Relaxed surfaces of Y3RuCu2 (P4/mmm)

Miller indices refer to the conventional cell with roughly a = 3.5 Å, c = 10.5 Å. A slab's termination, or an adsorbate's site, needn't be the most stable one. Unless it was free, the lattice is the bulk crystal's, which may come from another functional.

A (110) slab (8 Cu, 4 Ru and 12 Y atoms), relaxed in r2SCAN with the first 12 atoms held:
24
Lattice="4.8527 0 0 0 10.3967 0 0 0 22.5791" pbc="T T F"
Y 0 0 10.076
Cu 2.426 1.747 10.076
Y 0 3.54 10.076
Ru 2.426 5.198 10.076
Y 0 6.857 10.076
Cu 2.426 8.65 10.076
Y 2.426 0 12.503
Cu 0 1.747 12.503
Y 2.426 3.54 12.503
Ru 0 5.198 12.503
Y 2.426 6.857 12.503
Cu 0 8.65 12.503
Y 2.426 3.574 7.636
Y 2.426 6.823 7.636
Y 2.426 0 7.683
Cu 0 1.764 7.875
Ru 0 5.198 7.884
Cu 0 8.633 7.875
Cu 2.426 1.764 14.704
Ru 2.426 5.198 14.695
Cu 2.426 8.633 14.704
Y 0 0 14.897
Y 0 3.574 14.943
Y 0 6.823 14.943

A (110) slab (8 Cu, 4 Ru and 12 Y atoms), relaxed in r2SCAN with the first 12 atoms held:
24
Lattice="4.8527 0 0 0 10.3967 0 0 0 22.5791" pbc="T T F"
Y 2.426 0 6.433
Y 2.426 3.574 6.386
Y 2.426 6.823 6.386
Cu 0 1.764 6.625
Ru 0 5.198 6.634
Cu 0 8.633 6.625
Y 0 0 8.826
Cu 2.426 1.747 8.826
Y 0 3.54 8.826
Ru 2.426 5.198 8.826
Y 0 6.857 8.826
Cu 2.426 8.65 8.826
Y 2.426 3.555 11.241
Y 2.426 6.842 11.241
Y 2.426 0 11.274
Ru 0 5.198 11.285
Cu 0 1.732 11.5
Cu 0 8.665 11.5
Cu 2.426 1.787 13.444
Cu 2.426 8.61 13.444
Ru 2.426 5.198 13.458
Y 0 3.583 13.735
Y 0 6.813 13.735
Y 0 0 13.761

A (110) slab with Cl added as an adsorbate (1 Cl, 16 Cu, 8 Ru and 24 Y atoms), relaxed in r2SCAN with the first 24 atoms held:
49
Lattice="9.7054 0 0 0 10.3967 0 0 0 22.5791" pbc="T T F"
Y 2.426 0 6.433
Y 7.279 0 6.433
Y 2.426 3.574 6.386
Y 7.279 3.574 6.386
Y 2.426 6.823 6.386
Y 7.279 6.823 6.386
Cu 0 1.764 6.625
Cu 4.853 1.764 6.625
Ru 0 5.198 6.634
Ru 4.853 5.198 6.634
Cu 0 8.633 6.625
Cu 4.853 8.633 6.625
Y 0 0 8.826
Y 4.853 0 8.826
Cu 2.426 1.747 8.826
Cu 7.279 1.747 8.826
Y 0 3.54 8.826
Y 4.853 3.54 8.826
Ru 2.426 5.198 8.826
Ru 7.279 5.198 8.826
Y 0 6.857 8.826
Y 4.853 6.857 8.826
Cu 2.426 8.65 8.826
Cu 7.279 8.65 8.826
Y 2.392 3.557 11.244
Y 7.313 3.557 11.244
Y 2.425 6.845 11.234
Y 7.281 6.845 11.234
Ru 0 5.197 11.28
Ru 4.853 5.195 11.277
Y 2.407 10.385 11.27
Y 7.299 10.385 11.27
Cu 4.853 1.741 11.465
Cu 0 8.642 11.493
Cu 4.853 8.646 11.459
Cu 0 1.738 11.61
Cu 2.474 1.783 13.371
Cu 7.231 1.783 13.371
Cu 2.414 8.592 13.444
Cu 7.291 8.592 13.444
Ru 2.437 5.214 13.453
Ru 7.268 5.214 13.453
Y 4.853 3.596 13.694
Y 0 6.791 13.712
Y 4.853 6.829 13.723
Y 4.853 10.366 13.728
Y 0 3.523 13.89
Y 0 10.392 13.881
Cl 0 1.682 15.918

A (110) slab with Cl added as an adsorbate (1 Cl, 16 Cu, 8 Ru and 24 Y atoms), relaxed in r2SCAN with the first 24 atoms held:
49
Lattice="9.7054 0 0 0 10.3967 0 0 0 22.5791" pbc="T T F"
Y 2.426 0 6.433
Y 7.279 0 6.433
Y 2.426 3.574 6.386
Y 7.279 3.574 6.386
Y 2.426 6.823 6.386
Y 7.279 6.823 6.386
Cu 0 1.764 6.625
Cu 4.853 1.764 6.625
Ru 0 5.198 6.634
Ru 4.853 5.198 6.634
Cu 0 8.633 6.625
Cu 4.853 8.633 6.625
Y 0 0 8.826
Y 4.853 0 8.826
Cu 2.426 1.747 8.826
Cu 7.279 1.747 8.826
Y 0 3.54 8.826
Y 4.853 3.54 8.826
Ru 2.426 5.198 8.826
Ru 7.279 5.198 8.826
Y 0 6.857 8.826
Y 4.853 6.857 8.826
Cu 2.426 8.65 8.826
Cu 7.279 8.65 8.826
Y 7.274 3.545 11.216
Y 7.274 6.852 11.216
Y 2.413 0 11.264
Y 7.282 0 11.264
Y 2.427 3.556 11.268
Ru 0.004 5.198 11.319
Ru 4.85 5.198 11.277
Y 2.427 6.841 11.268
Cu 4.849 1.725 11.466
Cu 9.698 1.724 11.504
Cu 4.849 8.672 11.466
Cu 9.698 8.672 11.504
Cu 2.417 1.742 13.438
Cu 7.282 1.774 13.435
Ru 7.302 5.198 13.386
Cu 7.282 8.622 13.435
Cu 2.417 8.655 13.438
Ru 2.697 5.198 13.538
Y 4.862 0 13.738
Y 4.879 3.567 13.74
Y 4.879 6.83 13.74
Y 9.682 0 13.772
Y 9.639 3.571 13.764
Y 9.639 6.825 13.764
Cl 1.184 5.198 15.556

A (110) slab with Cl added as an adsorbate (1 Cl, 16 Cu, 8 Ru and 24 Y atoms), relaxed in r2SCAN with the first 24 atoms held:
49
Lattice="9.7054 0 0 0 10.3967 0 0 0 22.5791" pbc="T T F"
Y 2.426 0 6.433
Y 7.279 0 6.433
Y 2.426 3.574 6.386
Y 7.279 3.574 6.386
Y 2.426 6.823 6.386
Y 7.279 6.823 6.386
Cu 0 1.764 6.625
Cu 4.853 1.764 6.625
Ru 0 5.198 6.634
Ru 4.853 5.198 6.634
Cu 0 8.633 6.625
Cu 4.853 8.633 6.625
Y 0 0 8.826
Y 4.853 0 8.826
Cu 2.426 1.747 8.826
Cu 7.279 1.747 8.826
Y 0 3.54 8.826
Y 4.853 3.54 8.826
Ru 2.426 5.198 8.826
Ru 7.279 5.198 8.826
Y 0 6.857 8.826
Y 4.853 6.857 8.826
Cu 2.426 8.65 8.826
Cu 7.279 8.65 8.826
Y 2.434 3.555 11.232
Y 7.272 3.555 11.232
Y 2.434 6.842 11.232
Y 7.272 6.842 11.232
Y 2.445 0 11.272
Y 7.261 0 11.273
Ru 0.001 5.198 11.28
Ru 4.853 5.198 11.304
Cu 0.001 1.741 11.477
Cu 4.853 1.791 11.501
Cu 4.853 8.606 11.501
Cu 0.001 8.656 11.477
Cu 2.406 1.82 13.404
Cu 7.299 1.822 13.405
Cu 2.406 8.577 13.404
Cu 7.299 8.575 13.405
Ru 2.426 5.198 13.451
Ru 7.275 5.198 13.451
Y 0 0 13.741
Y 0.001 3.586 13.714
Y 0.001 6.811 13.714
Y 4.852 3.58 13.762
Y 4.852 6.816 13.762
Y 4.853 0 13.886
Cl 4.852 0 16.376

A (110) slab with OH added as an adsorbate (16 Cu, 1 H, 1 O, 8 Ru and 24 Y atoms), relaxed in r2SCAN with the first 24 atoms held:
50
Lattice="9.7054 0 0 0 10.3967 0 0 0 22.5791" pbc="T T F"
Y 2.426 0 6.433
Y 7.279 0 6.433
Y 2.426 3.574 6.386
Y 7.279 3.574 6.386
Y 2.426 6.823 6.386
Y 7.279 6.823 6.386
Cu 0 1.764 6.625
Cu 4.853 1.764 6.625
Ru 0 5.198 6.634
Ru 4.853 5.198 6.634
Cu 0 8.633 6.625
Cu 4.853 8.633 6.625
Y 0 0 8.826
Y 4.853 0 8.826
Cu 2.426 1.747 8.826
Cu 7.279 1.747 8.826
Y 0 3.54 8.826
Y 4.853 3.54 8.826
Ru 2.426 5.198 8.826
Ru 7.279 5.198 8.826
Y 0 6.857 8.826
Y 4.853 6.857 8.826
Cu 2.426 8.65 8.826
Cu 7.279 8.65 8.826
Y 2.458 3.553 11.241
Y 7.244 3.56 11.24
Y 2.428 6.839 11.236
Y 7.279 6.844 11.238
Ru 0 5.198 11.272
Ru 4.852 5.198 11.272
Y 2.446 10.38 11.27
Y 7.256 10.373 11.27
Cu 9.697 1.736 11.471
Cu 0.004 8.641 11.459
Cu 4.847 8.629 11.493
Cu 4.852 1.733 11.559
Cu 2.307 1.793 13.368
Cu 7.364 1.775 13.354
Cu 2.446 8.603 13.45
Ru 2.412 5.178 13.46
Ru 7.306 5.216 13.458
Cu 7.265 8.579 13.458
Y 9.691 3.592 13.701
Y 0.016 6.819 13.723
Y 4.841 6.774 13.713
Y 9.701 10.358 13.731
Y 4.845 0.041 13.894
Y 4.853 3.472 13.886
O 4.724 1.71 15.342
H 4.081 1.763 16.056

A (110) slab with OH added as an adsorbate (16 Cu, 1 H, 1 O, 8 Ru and 24 Y atoms), relaxed in r2SCAN with the first 24 atoms held:
50
Lattice="9.7054 0 0 0 10.3967 0 0 0 22.5791" pbc="T T F"
Y 2.426 0 6.433
Y 7.279 0 6.433
Y 2.426 3.574 6.386
Y 7.279 3.574 6.386
Y 2.426 6.823 6.386
Y 7.279 6.823 6.386
Cu 0 1.764 6.625
Cu 4.853 1.764 6.625
Ru 0 5.198 6.634
Ru 4.853 5.198 6.634
Cu 0 8.633 6.625
Cu 4.853 8.633 6.625
Y 0 0 8.826
Y 4.853 0 8.826
Cu 2.426 1.747 8.826
Cu 7.279 1.747 8.826
Y 0 3.54 8.826
Y 4.853 3.54 8.826
Ru 2.426 5.198 8.826
Ru 7.279 5.198 8.826
Y 0 6.857 8.826
Y 4.853 6.857 8.826
Cu 2.426 8.65 8.826
Cu 7.279 8.65 8.826
Y 7.276 3.543 11.225
Y 7.276 6.854 11.225
Y 2.413 0 11.266
Y 7.281 0 11.278
Y 2.428 3.552 11.257
Ru 0.001 5.199 11.312
Ru 4.857 5.199 11.273
Y 2.428 6.843 11.259
Cu 4.849 1.718 11.464
Cu 9.704 1.719 11.498
Cu 0 8.677 11.499
Cu 4.849 8.678 11.464
Cu 2.406 1.761 13.447
Cu 7.279 1.771 13.45
Ru 7.26 5.198 13.391
Cu 2.404 8.639 13.447
Ru 2.649 5.192 13.486
Cu 7.278 8.625 13.45
Y 4.836 0 13.743
Y 4.862 3.569 13.734
Y 4.861 6.826 13.733
Y 9.702 0 13.782
Y 9.664 3.579 13.77
Y 9.663 6.817 13.77
O 0.977 5.198 15.015
H 1.382 5.198 15.884

A (110) slab with OH added as an adsorbate (16 Cu, 1 H, 1 O, 8 Ru and 24 Y atoms), relaxed in r2SCAN with the first 24 atoms held:
50
Lattice="9.7054 0 0 0 10.3967 0 0 0 22.5791" pbc="T T F"
Y 2.426 0 6.433
Y 7.279 0 6.433
Y 2.426 3.574 6.386
Y 7.279 3.574 6.386
Y 2.426 6.823 6.386
Y 7.279 6.823 6.386
Cu 0 1.764 6.625
Cu 4.853 1.764 6.625
Ru 0 5.198 6.634
Ru 4.853 5.198 6.634
Cu 0 8.633 6.625
Cu 4.853 8.633 6.625
Y 0 0 8.826
Y 4.853 0 8.826
Cu 2.426 1.747 8.826
Cu 7.279 1.747 8.826
Y 0 3.54 8.826
Y 4.853 3.54 8.826
Ru 2.426 5.198 8.826
Ru 7.279 5.198 8.826
Y 0 6.857 8.826
Y 4.853 6.857 8.826
Cu 2.426 8.65 8.826
Cu 7.279 8.65 8.826
Y 2.43 3.553 11.23
Y 7.276 3.553 11.23
Y 2.43 6.843 11.23
Y 7.276 6.843 11.23
Y 2.455 0 11.287
Y 7.25 0 11.287
Ru 0 5.198 11.276
Ru 4.853 5.198 11.303
Cu 0 1.733 11.474
Cu 4.853 1.8 11.488
Cu 4.853 8.597 11.488
Cu 0 8.664 11.474
Cu 2.393 1.839 13.415
Cu 7.313 1.839 13.415
Cu 2.393 8.558 13.415
Cu 7.313 8.558 13.415
Ru 2.429 5.198 13.455
Ru 7.281 5.198 13.455
Y 0 0 13.738
Y 0 3.587 13.713
Y 4.853 3.584 13.744
Y 0 6.809 13.713
Y 4.853 6.812 13.744
Y 4.853 0 13.962
O 4.851 0 15.976
H 4.851 0 16.93
